Relaxed structures: P63/mmc C(0001) on P6/mmm YGa2(0001)

3 cells of C(0001) on 1 of YGa2(0001), with [01-10] along [11-20]; the film is strained by −2.1% and −2.1% in the plane and +0.0% along its normal. The learned potential PET-MAD placed the film on the substrate, for up to three pairs of terminations. DFT then relaxed up to 6 Å on each side of the interface, with the rest of the substrate held and the rest of the film rigid, and the same atoms of each slab alone.

The interface (C24Ga6Y3), relaxed in r2SCAN+rVV10:
33
Lattice="4.1638 0 0 -2.0819 3.606 0 0 0 35.84" pbc="T T F"
Ga 2.077 1.198 6.695
Ga -0.004 2.399 6.7
Y 2.082 3.603 8.514
Ga 2.081 1.201 10.549
Ga -0.001 2.402 10.565
Y 4.163 0 12.561
Ga 2.079 1.205 14.569
Ga -0.002 2.406 14.665
Y -0.003 0.004 16.572
C 1.385 0.009 18.825
C 2.774 0.005 18.825
C -0.695 1.208 18.826
C 0.69 1.207 18.829
C -1.391 2.411 18.824
C 1.387 2.413 18.83
C -0.003 0.045 22.109
C 2.773 0.046 22.11
C 0.691 1.248 22.11
C 2.079 1.248 22.108
C -1.391 2.45 22.11
C -0.003 2.45 22.108
C 0.038 0.127 25.455
C 1.426 0.126 25.455
C -0.655 1.328 25.455
C 2.12 1.328 25.455
C 0.038 2.53 25.455
C 1.426 2.53 25.455
C 1.4 0.122 28.983
C 2.788 0.122 28.982
C -0.682 1.324 28.983
C 0.706 1.324 28.982
C -1.376 2.526 28.982
C 1.4 2.526 28.983

The strained slab of P63/mmc C(0001) alone (C24), relaxed in r2SCAN+rVV10:
24
Lattice="4.1638 0 0 -2.0819 3.606 0 0 0 24" pbc="T T F"
C 1.373 0.075 6.795
C 2.76 0.074 6.795
C -0.709 1.277 6.795
C 0.679 1.276 6.795
C -1.403 2.478 6.795
C 1.373 2.479 6.795
C 0.014 0.099 10.268
C 2.79 0.099 10.268
C 0.708 1.301 10.268
C 2.096 1.3 10.268
C -1.374 2.503 10.268
C 0.014 2.502 10.267
C 0.041 0.129 13.735
C 1.429 0.129 13.735
C -0.652 1.331 13.735
C 2.123 1.331 13.735
C 0.041 2.533 13.735
C 1.429 2.533 13.735
C 1.403 0.124 17.262
C 2.791 0.125 17.262
C -0.679 1.326 17.262
C 0.709 1.327 17.262
C -1.373 2.529 17.262
C 1.403 2.528 17.262

The interface (C24Ga6Y3), relaxed in r2SCAN+rVV10:
33
Lattice="4.1638 0 0 -2.0819 3.606 0 0 0 38.4" pbc="T T F"
Y 2.074 3.603 7.423
Ga 2.079 1.2 9.319
Ga -0.002 2.401 9.326
Y 2.081 3.603 11.377
Ga -0.005 2.401 13.334
Ga 2.078 1.199 13.364
Y 2.072 3.603 15.436
Ga 2.07 1.199 17.18
Ga -0.013 2.401 17.172
C 2.527 0.098 20.699
C 3.914 0.098 20.7
C 0.444 1.3 20.7
C 1.832 1.3 20.698
C -0.25 2.502 20.7
C 2.526 2.502 20.7
C 1.098 0.176 24.024
C 3.874 0.176 24.024
C 1.792 1.379 24.024
C 3.18 1.378 24.024
C -0.29 2.58 24.024
C 1.097 2.58 24.024
C 1.09 0.248 27.332
C 2.478 0.248 27.332
C 0.396 1.45 27.332
C 3.172 1.45 27.332
C 1.09 2.652 27.332
C 2.478 2.652 27.332
C 2.452 0.243 30.86
C 3.84 0.243 30.859
C 0.37 1.445 30.86
C 1.758 1.445 30.859
C -0.324 2.647 30.859
C 2.452 2.647 30.86
